Relaxed point defects in Ba2Bi2O5 (Pnma)

Each is one defect in a periodic cell, named by the atoms that it adds and removes. Nearby atoms may have rearranged, and its site needn't be the most stable one. Unless it was free, the lattice is the bulk crystal's, which may come from another functional.

O in place of one Bi atom (Ba16Bi15O41, charge -1), loosely relaxed in r2SCAN:
72
Lattice="0 6.4709 -8.1044 0 -6.4709 -8.1044 -14.7853 0 0" pbc="T T T"
O -1.354 0.098 -15.252
O -6.048 -0.111 -15.168
O -11.085 -0.739 -14.579
O -3.938 -1.603 -13.191
Ba -0.961 -1.628 -13.177
Bi -10.126 1.539 -13.239
Ba -6.435 1.624 -13.154
O -13.585 -0.084 -13.008
O -8.616 0.153 -13.033
Bi -12.031 -1.465 -12.9
O -5.985 -3.128 -11.184
O -10.854 1.508 -11.204
Bi -2.807 1.576 -11.152
O -1.431 3.106 -11.173
O -5.912 3.356 -11.157
O -1.278 -3.37 -11.102
Ba -8.275 -1.624 -11.113
Bi -4.551 -1.649 -11.145
O -5.924 -0.122 -11.119
Ba -13.783 1.693 -11.116
O -1.398 0.087 -11.032
O -13.42 3.64 -9.378
O -3.417 -4.89 -9.152
Bi -10.208 1.663 -9.175
O -8.756 3.122 -9.21
Ba -1.014 4.847 -9.175
Bi -10.2 -4.986 -9.129
Ba -6.412 -4.878 -9.136
O -8.851 -3.404 -9.145
O -13.256 -3.192 -9.074
Ba -0.749 -1.65 -9.119
Bi -11.872 -1.647 -9.066
O -13.279 -0.116 -9.068
O -8.823 0.121 -9.138
Ba -6.429 1.63 -9.109
O -3.474 1.692 -9.116
O -13.126 4.867 -8.611
O -1.304 -3.403 -7.19
O -1.368 0.12 -7.186
Ba -13.724 -5.046 -7.108
Bi -2.748 -4.859 -7.12
O -6.005 -3.131 -7.1
Ba -8.411 -1.651 -7.087
Bi -4.625 -1.612 -7.136
Bi -2.792 1.606 -7.098
Ba -13.839 1.679 -7.143
O -1.38 3.105 -7.132
Bi -4.671 4.84 -7.104
Ba -8.561 4.904 -7.079
O -11.279 -1.644 -7.014
O -6.023 -0.109 -7.041
O -6.062 3.336 -7.021
O -13.436 -3.177 -5.2
O -13.416 -0.114 -5.208
O -13.288 3.359 -5.2
O -8.724 -3.366 -5.054
O -3.902 -1.668 -5.123
Ba -0.964 -1.647 -5.132
Bi -10.251 1.602 -5.086
Ba -6.562 1.624 -5.062
Bi -12.046 -1.661 -5.019
O -8.821 0.111 -5.038
O -8.865 3.127 -5.013
Ba -8.255 -1.648 -3.079
Bi -4.514 -1.605 -3.075
O -5.923 -0.107 -3.12
O -1.398 0.104 -3.093
Ba -13.717 1.556 -3.083
O -10.878 1.56 -3.058
Bi -2.742 1.653 -3.081
O -13.425 -0.416 -1.321
O -8.699 0.086 -1.118

O in place of one Bi atom (Ba16Bi15O41, charge -3), loosely relaxed in r2SCAN:
72
Lattice="0 6.4709 -8.1044 0 -6.4709 -8.1044 -14.7853 0 0" pbc="T T T"
O -1.294 0.052 -15.317
O -6.037 -0.067 -15.2
O -11.145 -0.617 -14.495
Ba -0.974 -1.661 -13.191
O -3.962 -1.637 -13.227
Bi -10.129 1.53 -13.244
Ba -6.445 1.684 -13.158
O -8.569 0.178 -13.136
O -13.637 -0.13 -12.929
Bi -12.051 -1.465 -12.835
O -1.353 -3.408 -11.152
O -6.017 -3.076 -11.174
Bi -4.548 -1.62 -11.163
O -5.881 -0.061 -11.169
O -10.8 1.216 -11.235
Ba -8.329 -1.52 -11.108
Bi -2.784 1.647 -11.105
O -6.017 3.395 -11.106
O -1.583 -0.011 -11.029
Ba -13.676 1.667 -11.017
O -1.28 3.057 -11.021
Bi -10.243 -4.932 -9.15
O -8.94 3.168 -9.213
Ba -0.529 4.851 -9.171
Ba -6.466 -4.815 -9.126
O -3.437 -4.767 -9.096
O -8.857 -3.376 -9.14
Ba -0.853 -1.733 -9.089
O -13.471 -0.302 -9.061
O -8.617 0.042 -9.098
Bi -10.372 1.631 -9.123
Ba -6.566 1.623 -9.088
O -3.52 1.704 -9.1
O -13.288 -3.254 -9.014
Bi -11.94 -1.681 -8.996
O -12.354 2.619 -9.012
Ba -13.784 1.612 -7.16
O -1.287 3.082 -7.225
Ba -13.624 -5.078 -7.075
Bi -2.714 -4.934 -7.087
O -1.324 -3.431 -7.076
O -6.025 -3.081 -7.103
Ba -8.443 -1.603 -7.083
Bi -4.592 -1.602 -7.085
O -1.541 0.036 -7.147
Bi -2.787 1.67 -7.103
Bi -4.721 4.834 -7.136
Ba -8.653 4.919 -7.115
O -6.173 3.391 -7.02
O -11.317 -1.675 -6.946
O -5.928 -0.049 -6.945
O -13.479 -0.165 -5.278
O -13.296 3.402 -5.261
O -13.399 -3.188 -5.082
O -3.926 -1.777 -5.053
Bi -10.272 1.625 -5.117
O -8.912 3.168 -5.057
O -8.723 -3.355 -4.988
Ba -0.938 -1.671 -5.044
O -8.816 0.159 -5.014
Ba -6.599 1.677 -5.037
Bi -12.066 -1.62 -4.905
Ba -8.339 -1.639 -3.051
O -5.916 -0.071 -3.094
Ba -13.725 1.572 -3.119
O -10.878 1.673 -3.084
Bi -4.561 -1.623 -3.012
O -1.506 0.029 -2.961
Bi -2.809 1.605 -3.034
O -13.231 -0.842 -2.389
O -13.27 -0.045 -1.12
O -8.737 0.134 -1.122

O in place of one Bi atom (Ba16Bi15O41, charge -5), loosely relaxed in r2SCAN:
72
Lattice="0 6.4709 -8.1044 0 -6.4709 -8.1044 -14.7853 0 0" pbc="T T T"
O -1.357 0.188 -15.336
O -5.977 -0.047 -15.206
O -13.28 -0.029 -13.307
Bi -11.929 -1.604 -13.172
O -3.88 -1.35 -13.174
Ba -0.903 -1.388 -13.186
O -8.556 0.067 -13.132
Bi -10.162 1.584 -13.057
Ba -6.431 1.619 -13.134
O -1.284 2.061 -13.052
Bi -2.665 1.716 -11.345
O -1.411 -3.163 -11.189
O -5.896 -3.045 -11.243
Ba -8.245 -1.585 -11.154
Ba -13.676 1.636 -11.249
Bi -4.498 -1.519 -11.133
O -5.97 -0.086 -11.118
O -5.854 3.409 -11.148
O -1.204 0.309 -10.906
O -10.783 1.602 -10.906
O -2.041 3.616 -10.818
Bi -11.872 -1.429 -9.52
O -13.384 3.436 -9.273
Bi -11.891 4.872 -9.286
O -8.681 -3.363 -9.223
O -13.26 -2.98 -9.238
Ba -0.715 -1.501 -9.18
O -13.323 0.099 -9.207
Bi -10.148 -4.83 -9.122
Ba -6.307 -4.794 -9.127
O -3.48 -4.506 -9.078
O -8.62 0.11 -9.105
O -3.531 1.546 -9.123
Ba -6.297 1.651 -9.1
O -8.613 3.122 -9.129
Ba -0.79 4.978 -9.061
Bi -10.043 1.612 -8.947
O -1.115 -3.169 -7.366
O -11.241 4.715 -7.281
Ba -13.633 -4.641 -7.164
O -1.504 0.144 -7.163
Bi -4.695 -1.62 -7.112
Ba -13.946 1.593 -7.068
Bi -2.884 1.675 -7.135
O -1.48 3.222 -7.117
Ba -8.379 4.889 -7.069
Bi -4.532 4.961 -7.103
O -6.188 -3.044 -7.013
Ba -8.654 -1.775 -7.045
O -6.038 -0.07 -7.02
O -5.911 3.422 -6.98
O -11.066 -3.709 -6.913
Bi -2.471 -4.6 -6.819
O -11.821 -3.281 -5.658
O -13.441 3.452 -5.152
O -3.948 -1.561 -5.109
Ba -1 -1.488 -5.057
O -13.821 0.086 -5.082
O -8.817 0.067 -5.055
Bi -10.251 1.562 -5.096
Ba -6.519 1.617 -5.058
O -8.801 3.058 -5.052
O -8.691 -3.408 -4.883
O -5.964 -0.045 -3.079
Ba -13.812 1.641 -3.119
O -10.813 1.603 -3.077
Ba -8.199 -1.61 -3.018
Bi -4.444 -1.538 -3.021
Bi -2.83 1.793 -2.966
O -1.475 0.24 -2.862
O -13.212 -0.015 -0.973
O -8.712 0.119 -1.042

O in place of one Bi atom (Ba16Bi15O41, charge -2, atomic moments summing to 0.8 μB), loosely relaxed in r2SCAN:
72
Lattice="0 6.4709 -8.1044 0 -6.4709 -8.1044 -14.7853 0 0" pbc="T T T"
O -6.045 -0.084 -15.192
O -1.393 0.088 -15.209
O -11.134 -0.59 -14.492
Bi -10.104 1.535 -13.343
Ba -0.955 -1.651 -13.159
O -3.973 -1.622 -13.198
Ba -6.421 1.669 -13.155
O -8.57 0.167 -13.133
O -13.613 -0.101 -12.882
Bi -12.033 -1.45 -12.825
O -10.823 1.319 -11.334
O -6.032 -3.082 -11.178
Ba -8.323 -1.585 -11.152
O -1.326 -3.398 -11.126
Bi -4.572 -1.619 -11.145
O -5.937 -0.084 -11.128
Bi -2.771 1.62 -11.101
O -5.97 3.387 -11.108
O -1.509 0.013 -11.002
Ba -13.688 1.69 -11.006
O -1.296 3.057 -11.027
Bi -10.246 1.643 -9.292
O -8.83 3.149 -9.256
Bi -10.235 -4.951 -9.163
O -8.867 -3.379 -9.157
Ba -0.848 4.945 -9.163
Ba -6.448 -4.836 -9.13
O -3.452 -4.775 -9.09
Ba -0.815 -1.72 -9.079
O -13.417 -0.267 -9.054
O -8.742 0.079 -9.11
Ba -6.461 1.645 -9.093
O -3.504 1.697 -9.088
O -13.268 -3.262 -9.004
Bi -11.925 -1.691 -8.992
O -12.12 2.568 -8.889
O -1.28 3.091 -7.212
Ba -13.688 -5.094 -7.071
Bi -2.771 -4.859 -7.056
O -1.329 -3.406 -7.077
O -6.026 -3.094 -7.111
Ba -8.434 -1.642 -7.067
Bi -4.611 -1.6 -7.105
O -1.466 0.059 -7.147
Ba -13.785 1.602 -7.107
Bi -2.756 1.655 -7.089
Bi -4.7 4.842 -7.116
Ba -8.627 4.915 -7.12
O -5.989 -0.075 -6.996
O -6.143 3.382 -7.032
O -11.301 -1.662 -6.941
O -13.448 -0.151 -5.258
O -13.272 3.408 -5.238
O -13.393 -3.196 -5.083
O -3.926 -1.759 -5.083
Bi -10.27 1.616 -5.125
Ba -6.579 1.666 -5.054
O -8.908 3.163 -5.051
O -8.689 -3.354 -5.021
Ba -0.927 -1.663 -5.036
O -8.807 0.156 -5.043
Bi -12.057 -1.635 -4.909
Ba -8.275 -1.612 -3.09
O -5.899 -0.075 -3.116
Ba -13.747 1.511 -3.083
O -10.884 1.607 -3.097
Bi -4.526 -1.613 -3.038
O -1.607 0.063 -3.046
Bi -2.847 1.685 -3.042
O -13.445 -0.98 -2.295
O -13.477 -0.124 -1.079
O -8.726 0.118 -1.13

O in place of one Bi atom (Ba16Bi15O41, charge -4, atomic moments summing to 0.6 μB), loosely relaxed in r2SCAN:
72
Lattice="0 6.4709 -8.1044 0 -6.4709 -8.1044 -14.7853 0 0" pbc="T T T"
O -1.374 0.161 -15.362
O -5.988 -0.06 -15.189
Bi -11.918 -1.616 -13.205
Ba -0.931 -1.378 -13.18
O -3.892 -1.345 -13.16
O -13.238 -0.033 -13.239
Bi -10.184 1.675 -13.165
O -8.656 0.1 -13.14
Ba -6.448 1.612 -13.137
O -1.254 1.949 -13.097
Bi -2.622 1.713 -11.365
O -1.409 -3.171 -11.196
O -5.916 -3.044 -11.246
Ba -8.297 -1.584 -11.166
Ba -13.7 1.657 -11.205
O -5.886 3.403 -11.164
Bi -4.531 -1.513 -11.125
O -6.017 -0.092 -11.115
O -10.795 1.711 -11.041
O -1.186 0.305 -10.874
O -1.849 3.551 -10.865
O -8.653 -3.358 -9.204
O -13.322 -2.989 -9.224
Ba -0.771 -1.517 -9.176
O -13.243 0.029 -9.2
O -13.317 3.424 -9.197
Bi -11.883 4.904 -9.201
Bi -10.109 -4.837 -9.133
Ba -6.278 -4.803 -9.125
O -3.462 -4.549 -9.075
O -8.755 0.102 -9.11
O -3.546 1.613 -9.132
Bi -10.116 1.663 -9.051
Ba -6.31 1.66 -9.109
O -8.657 3.135 -9.138
Ba -0.793 4.955 -9.064
Bi -11.871 -1.559 -8.929
O -1.181 -3.179 -7.367
O -1.533 0.143 -7.17
O -11.235 4.8 -7.16
Ba -13.73 -4.69 -7.124
O -11.181 -3.549 -7.069
Ba -8.426 -1.713 -7.062
Bi -4.621 -1.61 -7.109
Ba -13.99 1.582 -7.063
Bi -2.904 1.687 -7.139
O -1.489 3.223 -7.1
Ba -8.336 4.897 -7.065
Bi -4.531 4.961 -7.093
O -6.076 -3.072 -7.016
O -6.036 -0.106 -7.047
O -5.907 3.414 -6.99
Bi -2.513 -4.642 -6.84
O -11.908 -3.172 -5.814
O -13.421 3.458 -5.178
O -3.917 -1.556 -5.095
Ba -0.985 -1.512 -5.066
O -13.816 0.087 -5.089
O -8.761 0.078 -5.064
Bi -10.228 1.531 -5.112
Ba -6.489 1.628 -5.061
O -8.818 3.066 -5.063
O -8.681 -3.36 -4.961
O -5.929 -0.061 -3.081
Ba -13.818 1.614 -3.124
O -10.789 1.551 -3.092
Ba -8.199 -1.602 -3.034
Bi -4.457 -1.566 -3.023
Bi -2.818 1.772 -2.97
O -1.455 0.228 -2.872
O -13.233 -0.023 -0.952
O -8.677 0.113 -1.041

Ba in place of one O atom (Ba17Bi16O39, charge +2), loosely relaxed in r2SCAN:
72
Lattice="0 6.4709 -8.1044 0 -6.4709 -8.1044 -14.7853 0 0" pbc="T T T"
O -5.904 -0.045 -15.102
O -1.532 0.356 -14.907
O -13.325 -0.493 -13.808
Ba -0.977 -1.711 -13.321
O -8.625 0.114 -13.167
Bi -9.996 1.623 -13.22
O -3.822 -1.598 -13.107
Ba -6.356 1.695 -13.145
Ba -13.177 0.811 -11.688
O -5.92 -0.028 -11.16
O -10.656 1.548 -11.18
Bi -2.728 1.619 -11.152
O -1.404 -3.147 -11.08
O -5.888 -3.035 -11.109
Ba -8.212 -1.556 -11.081
Bi -4.51 -1.512 -11.082
O -5.799 3.384 -11.123
O -0.978 0.508 -11.027
O -1.73 3.421 -10.857
Bi -12.064 5.173 -9.326
O -13.188 -0.043 -9.192
Ba -0.027 2.408 -9.155
O -3.229 -5.059 -9.125
Ba -6.336 -4.806 -9.093
O -8.708 -3.303 -9.103
Ba -0.822 -1.498 -9.129
O -8.705 0.152 -9.078
O -3.34 1.303 -9.125
Bi -10.085 1.675 -9.106
Ba -6.335 1.661 -9.086
O -8.693 3.182 -9.096
Ba -1.518 5.605 -9.131
Bi -10.045 -4.883 -8.952
O -13.373 -3.042 -9.03
Bi -11.844 -1.665 -8.959
O -12.776 3.572 -7.97
O -1.706 3.397 -7.421
O -0.967 0.509 -7.278
Ba -13.979 -4.787 -7.165
O -1.442 -3.156 -7.174
O -5.915 -3.042 -7.08
Bi -4.579 -1.484 -7.111
Bi -2.716 1.609 -7.106
Bi -2.909 -4.599 -7.041
Ba -8.306 -1.558 -7.022
O -6.011 -0.023 -6.986
O -5.867 3.379 -7.012
Ba -8.162 4.864 -7.037
Bi -4.501 4.92 -7.033
O -11.618 -1.406 -6.866
Ba -13.189 0.873 -6.692
Bi -12.092 4.374 -6.088
O -3.849 -1.588 -5.106
O -13.404 3.084 -5.148
O -8.632 -3.332 -4.997
Ba -0.994 -1.66 -4.955
Ba -6.464 1.693 -5.003
O -13.491 -3.426 -4.876
O -8.693 0.115 -4.915
Bi -10.139 1.554 -4.854
O -8.825 3.14 -4.907
Bi -12.023 -1.967 -4.647
O -13.4 -0.432 -4.573
O -1.508 0.366 -3.336
Bi -4.479 -1.51 -3.06
O -5.915 -0.031 -3.088
Bi -2.872 1.881 -3.107
Ba -8.146 -1.59 -2.973
Ba -13.856 1.703 -2.985
O -10.832 1.406 -2.833
O -13.831 -0.177 -1.057
O -8.582 0.145 -0.94

Ba in place of one O atom (Ba17Bi16O39, charge +4), loosely relaxed in r2SCAN:
72
Lattice="0 6.4709 -8.1044 0 -6.4709 -8.1044 -14.7853 0 0" pbc="T T T"
O -6.108 -0.149 -15.229
O -1.43 0.408 -14.964
O -13.293 -0.374 -13.865
Ba -1.011 -1.596 -13.31
O -3.874 -1.354 -13.175
Bi -9.943 1.48 -13.156
Ba -6.296 1.553 -13.146
O -8.588 -0.029 -13.022
Ba -13.244 0.956 -11.759
O -5.743 -3.102 -11.113
O -1.464 -3.101 -11.106
Bi -4.448 -1.495 -11.118
O -5.943 -0.099 -11.088
O -0.984 0.512 -11.099
O -10.673 1.586 -11.135
Bi -2.679 1.702 -11.15
O -5.778 3.31 -11.147
Ba -8.12 -1.681 -11.002
O -1.558 3.438 -10.848
O -13.432 -2.889 -9.154
O -13.244 0.11 -9.192
O -3.193 -5.099 -9.141
Ba -6.173 -4.807 -9.079
Bi -11.925 -1.5 -9.123
Ba -0.947 -1.408 -9.143
O -8.723 0.042 -9.066
O -3.222 1.313 -9.114
Bi -10.054 1.612 -9.069
Ba -6.295 1.594 -9.053
Ba -0.018 2.409 -9.051
O -8.64 3.102 -9.077
Ba -1.371 5.634 -9.128
O -8.619 -3.782 -8.989
Bi -10.462 -4.642 -8.856
O -10.314 6.17 -8.461
O -12.652 3.88 -8.182
O -1.71 3.449 -7.389
Ba -14.008 -4.656 -7.238
O -1.506 -3.091 -7.172
O -0.948 0.546 -7.169
Bi -2.884 -4.619 -7.051
Bi -2.71 1.657 -7.071
Bi -4.585 4.915 -7.082
O -5.796 -3.094 -7.042
Ba -8.23 -1.648 -7.012
Bi -4.522 -1.477 -7.044
O -11.571 -1.339 -7.022
O -6.034 -0.091 -6.957
O -5.859 3.307 -6.936
Ba -8.245 4.722 -6.94
Ba -13.185 0.904 -6.637
Bi -12.079 4.498 -6.176
O -13.387 3.165 -5.324
O -13.376 -3.333 -5.055
O -8.585 -3.45 -5.004
Bi -11.837 -1.968 -4.962
Ba -0.949 -1.598 -4.964
O -3.824 -1.46 -5.022
Ba -6.44 1.587 -4.953
O -8.769 -0.011 -4.867
O -8.762 3.045 -4.852
Bi -10.129 1.512 -4.801
O -13.149 -0.439 -4.502
O -1.351 0.402 -3.298
Bi -2.828 1.83 -3.127
Ba -13.86 1.856 -3.085
Ba -8.133 -1.799 -3.019
Bi -4.506 -1.544 -2.994
O -6.025 -0.143 -2.963
O -10.875 1.375 -2.769
Bi -11.925 -1.165 -1.536
O -13.478 0.08 -1.095

Ba in place of one O atom (Ba17Bi16O39, charge -2), loosely relaxed in r2SCAN:
72
Lattice="0 6.4709 -8.1044 0 -6.4709 -8.1044 -14.7853 0 0" pbc="T T T"
O -1.558 0.056 -15.208
O -5.977 -0.075 -15.111
O -13.485 -0.129 -13.342
Bi -12.068 -1.666 -13.193
O -3.971 -1.747 -13.155
Ba -6.579 1.599 -13.173
Ba -0.982 -1.629 -13.136
O -8.713 0.002 -13.065
Bi -10.247 1.382 -13.131
O -6.045 3.407 -11.282
O -5.944 -0.075 -11.204
Ba -13.714 1.727 -11.229
Bi -2.764 1.678 -11.195
O -1.297 3.12 -11.176
O -6.042 -3.084 -11.122
Bi -4.592 -1.618 -11.117
O -1.449 0.109 -11.086
O -1.377 -3.335 -11.004
Ba -8.389 -1.713 -10.996
O -10.821 1.249 -10.995
Bi -12.193 -1.345 -9.954
Bi -10.024 -4.793 -9.359
Ba -6.368 1.691 -9.162
O -3.465 1.847 -9.177
O -8.782 3.079 -9.233
Ba -6.398 -4.858 -9.081
O -3.525 -4.919 -9.146
Ba -0.809 -1.571 -9.085
O -13.539 0.069 -9.101
O -13.388 3.351 -9.099
Ba -0.874 4.82 -9.115
Bi -11.99 4.899 -9.145
O -8.515 0.105 -8.986
Bi -10.093 1.467 -8.992
O -13.136 -3.001 -8.875
O -8.584 -3.282 -8.652
O -1.612 0.104 -7.152
Ba -14.062 -4.925 -7.127
Bi -2.945 -4.89 -7.091
O -1.562 -3.343 -7.135
Ba -11.164 -2.589 -7.149
Bi -4.258 -1.589 -7.058
O -5.62 -0.013 -7.079
Ba -13.921 1.665 -7.106
Bi -2.9 1.714 -7.113
O -1.415 3.138 -7.1
O -6.135 3.397 -7.062
O -11.339 4.586 -7.104
Bi -4.656 4.83 -7.079
Ba -8.55 4.857 -7.122
O -5.659 -3.127 -6.98
Ba -7.811 -1.555 -7
O -13.152 -3.117 -5.423
O -8.985 -3.411 -5.175
O -8.643 0.098 -5.19
Bi -10.255 1.408 -5.156
Ba -0.922 -1.597 -5.078
O -13.666 0.019 -5.086
O -13.496 3.304 -5.084
O -3.774 -1.543 -4.988
Ba -6.528 1.704 -5.043
O -8.908 3.016 -4.87
Bi -12.219 -1.35 -4.335
O -11.093 0.684 -3.328
Ba -8.418 -1.589 -3.1
O -5.986 -0.08 -3.131
Bi -4.607 -1.592 -3.022
O -1.384 0.115 -2.952
Ba -13.762 1.646 -2.953
Bi -2.767 1.622 -3.04
O -8.607 0.097 -1.128
O -13.493 -0.136 -0.879

Ba in place of one O atom (Ba17Bi16O39, charge -4), loosely relaxed in r2SCAN:
72
Lattice="0 6.4709 -8.1044 0 -6.4709 -8.1044 -14.7853 0 0" pbc="T T T"
O -1.603 0.04 -15.217
O -5.905 -0.022 -15.081
O -13.536 -0.166 -13.356
Bi -12.067 -1.676 -13.2
Bi -10.307 1.373 -13.178
Ba -6.661 1.651 -13.164
O -3.961 -1.818 -13.137
Ba -0.968 -1.67 -13.137
O -8.712 0.043 -13.083
Ba -13.681 1.734 -11.259
O -6.074 3.441 -11.28
O -5.9 -0.03 -11.227
Bi -2.791 1.653 -11.209
O -1.321 3.087 -11.206
Bi -4.565 -1.581 -11.095
O -1.504 0.062 -11.105
O -1.338 -3.381 -11.011
O -6.013 -3.034 -11.03
Ba -8.412 -1.676 -11.032
O -10.846 1.208 -11.032
Bi -12.159 -1.28 -9.988
Bi -10.081 -4.834 -9.503
Ba -6.425 1.719 -9.166
O -3.452 1.82 -9.181
O -8.782 3.089 -9.174
Bi -12.024 4.822 -9.206
O -3.534 -4.86 -9.141
Ba -0.776 -1.605 -9.104
O -13.572 0.063 -9.14
Ba -0.88 4.756 -9.134
Ba -6.466 -4.788 -9.045
O -13.156 -3.007 -8.97
O -8.513 0.131 -8.99
O -13.47 3.292 -9.04
Bi -10.132 1.477 -8.874
O -8.713 -3.203 -8.686
Ba -14.043 -4.98 -7.176
O -1.523 -3.366 -7.165
Ba -11.218 -2.68 -7.195
O -1.571 0.074 -7.168
O -6.003 3.427 -7.17
Bi -2.946 -4.863 -7.094
Bi -4.359 -1.594 -7.056
O -5.675 0.003 -7.076
Ba -13.829 1.608 -7.08
Bi -2.875 1.667 -7.119
O -1.406 3.101 -7.089
O -11.379 4.67 -7.125
Ba -8.529 4.852 -7.124
Bi -4.576 4.889 -7.084
O -5.807 -3.066 -6.948
Ba -7.978 -1.42 -6.946
O -13.265 -3.203 -5.501
O -9.031 -3.387 -5.164
Ba -0.892 -1.631 -5.104
O -13.632 -0.039 -5.055
O -8.537 3.23 -5.101
O -13.518 3.297 -5.088
O -3.796 -1.549 -5.004
O -8.506 0.255 -4.968
Ba -6.414 1.793 -5.042
Bi -10.1 1.669 -4.876
Bi -12.209 -1.474 -4.314
Ba -8.535 -1.553 -3.065
O -5.901 -0.022 -3.066
O -11.056 0.19 -3.138
Bi -4.607 -1.595 -3.011
Ba -13.675 1.589 -2.975
Bi -2.764 1.612 -3.038
O -1.412 0.081 -2.949
O -8.576 0.16 -1.104
O -13.53 -0.2 -0.939

Ba in place of one O atom (Ba17Bi16O39, charge +3, atomic moments summing to 0.7 μB), loosely relaxed in r2SCAN:
72
Lattice="0 6.4709 -8.1044 0 -6.4709 -8.1044 -14.7853 0 0" pbc="T T T"
O -5.904 -0.052 -15.098
O -1.532 0.359 -14.914
O -13.288 -0.46 -13.836
Ba -1.005 -1.671 -13.3
Bi -10 1.596 -13.187
O -3.812 -1.587 -13.097
O -8.629 0.092 -13.135
Ba -6.359 1.686 -13.139
Ba -13.199 0.845 -11.701
O -5.911 -0.032 -11.151
Bi -2.729 1.63 -11.153
O -5.878 -3.052 -11.099
O -1.401 -3.147 -11.081
Ba -8.19 -1.569 -11.07
Bi -4.508 -1.521 -11.072
O -10.687 1.589 -11.144
O -5.801 3.377 -11.127
O -0.986 0.502 -11.045
O -1.685 3.41 -10.851
Bi -12.101 5.197 -9.435
O -13.202 -0.036 -9.187
O -3.229 -5.069 -9.126
Ba -6.343 -4.828 -9.088
O -8.748 -3.316 -9.092
O -13.397 -3.029 -9.057
Ba -0.875 -1.484 -9.124
O -8.701 0.14 -9.079
O -3.293 1.305 -9.115
Bi -10.078 1.661 -9.075
Ba -6.324 1.657 -9.082
Ba -0.074 2.372 -9.113
O -8.702 3.179 -9.072
Ba -1.541 5.594 -9.123
Bi -11.87 -1.659 -9.006
Bi -10.062 -4.889 -8.937
O -12.76 3.678 -8.043
O -1.708 3.394 -7.384
Ba -14.026 -4.751 -7.174
O -1.46 -3.15 -7.166
O -0.972 0.507 -7.226
O -5.902 -3.052 -7.083
Bi -4.567 -1.492 -7.107
Bi -2.731 1.61 -7.078
Bi -2.922 -4.602 -7.042
Ba -8.27 -1.563 -7.021
O -5.997 -0.028 -6.984
O -5.84 3.364 -6.998
Ba -8.126 4.841 -7.01
Bi -4.491 4.919 -7.023
O -11.627 -1.406 -6.899
Ba -13.201 0.872 -6.678
Bi -12.085 4.391 -6.096
O -13.384 3.101 -5.191
O -3.838 -1.58 -5.098
O -13.435 -3.409 -4.958
O -8.655 -3.338 -5.002
Ba -0.996 -1.646 -4.952
Ba -6.466 1.679 -4.996
O -8.718 0.092 -4.912
O -8.834 3.129 -4.89
Bi -11.959 -1.968 -4.808
Bi -10.146 1.546 -4.839
O -13.325 -0.446 -4.543
O -1.47 0.367 -3.313
Bi -4.487 -1.515 -3.056
O -5.927 -0.044 -3.078
Bi -2.86 1.868 -3.105
Ba -8.144 -1.61 -2.965
Ba -13.872 1.742 -3.014
O -10.854 1.387 -2.814
O -13.79 -0.156 -1.071
O -8.634 0.111 -0.909

Ba in place of one O atom (Ba17Bi16O39, charge -1, atomic moments summing to 0.6 μB), loosely relaxed in r2SCAN:
72
Lattice="0 6.4709 -8.1044 0 -6.4709 -8.1044 -14.7853 0 0" pbc="T T T"
O -1.526 0.073 -15.214
O -6.012 -0.101 -15.118
O -13.468 -0.112 -13.317
Bi -12.073 -1.667 -13.183
O -3.966 -1.728 -13.16
Ba -6.556 1.587 -13.174
Ba -0.993 -1.623 -13.139
O -8.707 0.011 -13.067
Bi -10.257 1.366 -13.108
O -6.049 3.391 -11.279
O -5.956 -0.096 -11.203
Ba -13.741 1.734 -11.226
Bi -2.766 1.683 -11.195
O -1.305 3.136 -11.171
O -6.006 -3.099 -11.104
Bi -4.571 -1.614 -11.118
O -1.442 0.122 -11.09
O -1.381 -3.329 -11.002
Ba -8.325 -1.681 -11.041
O -10.835 1.27 -11.009
Bi -12.198 -1.322 -9.932
Bi -10.101 -4.936 -9.301
Ba -6.355 1.675 -9.159
O -3.471 1.83 -9.177
O -8.774 3.068 -9.238
Ba -6.389 -4.884 -9.091
O -3.527 -4.895 -9.124
Ba -0.841 -1.563 -9.085
O -13.566 0.07 -9.123
O -13.39 3.347 -9.079
Ba -0.863 4.837 -9.112
Bi -11.987 4.872 -9.137
O -8.536 0.096 -9.007
Bi -10.097 1.471 -9.006
O -13.094 -3.007 -8.859
O -8.74 -3.328 -8.83
Ba -14.052 -4.924 -7.106
Bi -2.919 -4.88 -7.078
O -1.526 -3.345 -7.119
Ba -11.173 -2.588 -7.119
Ba -7.865 -1.586 -7.062
Bi -4.312 -1.617 -7.069
O -5.683 -0.057 -7.088
O -1.615 0.105 -7.149
Ba -13.946 1.653 -7.102
Bi -2.907 1.713 -7.114
O -1.428 3.141 -7.11
O -6.1 3.37 -7.058
O -11.312 4.686 -7.095
Ba -8.502 4.8 -7.09
Bi -4.651 4.835 -7.084
O -5.734 -3.14 -7.011
O -13.063 -3.087 -5.377
O -9.016 -3.415 -5.192
O -8.603 0.079 -5.21
Bi -10.186 1.425 -5.204
Ba -0.974 -1.568 -5.064
O -13.697 0.038 -5.053
O -13.507 3.316 -5.109
O -3.814 -1.562 -5.002
Ba -6.467 1.669 -5.039
O -8.845 3.011 -4.868
Bi -12.222 -1.3 -4.336
O -10.97 0.899 -3.295
Ba -8.385 -1.626 -3.116
O -5.985 -0.103 -3.092
Bi -4.602 -1.617 -3.018
Bi -2.782 1.634 -3.024
Ba -13.791 1.686 -2.952
O -1.4 0.125 -2.941
O -8.641 0.056 -1.096
O -13.436 -0.103 -0.882
